Relaxed surfaces of CaMnBeP2 (P21/m)

Miller indices refer to the conventional cell with roughly a = 6.8 Å, b = 3.9 Å, c = 6.7 Å, beta = 90.3°. A slab's termination, or an adsorbate's site, needn't be the most stable one. Unless it was free, the lattice is the bulk crystal's, which may come from another functional.

A (201) slab (16 Be, 16 Ca, 16 Mn and 32 P atoms), relaxed in r2SCAN:
80
Lattice="3.8952 0 0 0 30.0295 0 0 0 25.9482" pbc="T T F"
Mn 2.921 3.88 7.696
Mn 2.921 18.895 7.696
Be 0.974 11.41 8.143
Be 0.974 26.425 8.143
P 0.974 2.636 8.235
P 2.921 10.403 8.169
P 0.974 17.651 8.235
P 2.921 25.418 8.169
Ca 2.921 0.527 8.436
Ca 0.974 8.201 8.421
Ca 2.921 15.542 8.436
Ca 0.974 23.215 8.421
P 2.921 6.08 8.529
P 2.921 21.094 8.529
P 0.974 13.426 8.655
P 0.974 28.441 8.655
Mn 0.974 4.85 9.295
Mn 0.974 19.865 9.295
Be 2.921 12.418 9.367
Be 2.921 27.433 9.367
Be 0.974 2.385 10.544
Be 0.974 17.4 10.544
Mn 2.921 9.899 10.57
Mn 2.921 24.913 10.57
P 2.921 1.353 11.183
P 2.921 16.367 11.183
P 0.974 8.653 11.329
P 0.974 23.668 11.329
Ca 0.974 14.145 11.448
Ca 0.974 29.16 11.448
Ca 2.921 6.527 11.461
Ca 2.921 21.542 11.461
P 2.921 12.028 11.616
P 2.921 27.043 11.616
P 0.974 4.325 11.693
P 0.974 19.339 11.693
Be 2.921 3.307 12.337
Be 2.921 18.321 12.337
Mn 0.974 10.785 12.382
Mn 0.974 25.8 12.382
Mn 2.921 0.854 13.566
Be 0.974 8.333 13.611
Mn 2.921 15.869 13.566
Be 0.974 23.348 13.611
P 2.921 7.315 14.255
P 0.974 14.626 14.332
P 2.921 22.33 14.255
P 0.974 29.641 14.332
Ca 0.974 5.113 14.488
Ca 2.921 12.509 14.5
Ca 0.974 20.128 14.488
Ca 2.921 27.524 14.5
P 2.921 2.987 14.62
P 2.921 18.002 14.62
P 0.974 10.287 14.765
P 0.974 25.302 14.765
Mn 0.974 1.741 15.379
Be 2.921 9.254 15.405
Mn 0.974 16.756 15.379
Be 2.921 24.269 15.405
Be 0.974 14.236 16.581
Be 0.974 29.251 16.581
Mn 2.921 6.79 16.653
Mn 2.921 21.804 16.653
P 2.921 13.228 17.293
P 2.921 28.243 17.293
P 0.974 5.56 17.419
P 0.974 20.575 17.419
Ca 2.921 3.439 17.527
Ca 0.974 11.112 17.512
Ca 2.921 18.454 17.527
Ca 0.974 26.127 17.512
P 2.921 9.004 17.713
P 2.921 24.019 17.713
Be 2.921 0.229 17.805
P 0.974 1.237 17.779
Be 2.921 15.244 17.805
P 0.974 16.251 17.779
Mn 0.974 7.76 18.252
Mn 0.974 22.774 18.252

A (11-1) slab (16 Be, 16 Ca, 16 Mn and 32 P atoms), relaxed in r2SCAN:
80
Lattice="7.7525 0 0 -3.877 15.1952 0 0 0 25.7917" pbc="T T F"
Mn 2.7 2.668 7.679
Mn 0.761 10.266 7.679
P 1.098 4.418 8.027
P -0.84 12.015 8.027
Be 1.66 6.539 8.112
Be -0.278 14.136 8.112
P 2.109 0.459 8.316
Ca 6.282 5.696 8.327
P 0.17 8.057 8.316
Ca 4.343 13.294 8.327
Ca -0.452 1.87 8.418
Ca -2.391 9.468 8.418
P 4.807 3.177 8.54
P 3.658 7.147 8.529
P 2.868 10.775 8.54
P 1.72 14.744 8.529
Mn 3.204 4.862 9.199
Mn 1.265 12.46 9.199
Be 4.136 1.105 9.312
Be 2.197 8.702 9.312
Mn 0.77 4.21 10.479
Mn -1.169 11.808 10.479
Be 1.697 0.446 10.569
Be -0.241 8.043 10.569
P -0.874 5.905 11.128
P -2.813 13.503 11.128
P 0.187 1.973 11.28
P -1.751 9.571 11.28
Ca 5.35 3.373 11.391
Ca 4.301 7.212 11.373
Ca 3.411 10.971 11.391
Ca 2.363 14.81 11.373
P 3.65 1.045 11.533
P 1.712 8.642 11.533
P 2.795 4.674 11.618
P 0.857 12.272 11.618
Be 2.144 2.58 12.264
Mn 1.17 6.382 12.251
Be 0.206 10.178 12.264
Mn -0.768 13.98 12.251
Be -0.263 1.913 13.527
Mn -1.228 5.708 13.541
Be -2.202 9.51 13.527
Mn -3.166 13.306 13.541
P 4.899 7.416 14.174
P 2.961 15.014 14.174
P 5.983 3.448 14.259
P 4.045 11.046 14.259
Ca 4.284 1.12 14.4
Ca 3.394 4.878 14.419
Ca 2.345 8.718 14.4
Ca 1.455 12.476 14.419
P 1.694 2.52 14.512
P -0.245 10.118 14.512
P 0.817 6.185 14.664
P -1.122 13.783 14.664
Be 0.184 4.048 15.223
Be -1.755 11.645 15.223
Mn 1.111 0.283 15.312
Mn -0.827 7.881 15.312
Be 5.498 3.388 16.48
Be 3.559 10.986 16.48
Mn 4.491 7.229 16.593
Mn 2.552 14.826 16.593
P 4.827 1.316 17.252
P 4.037 4.944 17.263
P 2.888 8.914 17.252
P 2.098 12.541 17.263
Ca 2.333 2.623 17.373
Ca 0.395 10.221 17.373
P -0.228 4.034 17.476
Ca 1.413 6.394 17.465
P -2.166 11.631 17.476
Ca -0.525 13.992 17.465
Be 6.035 5.552 17.68
Be 4.096 13.15 17.68
P 0.783 0.075 17.765
P -1.156 7.673 17.765
Mn 6.934 1.825 18.113
Mn 4.995 9.422 18.113
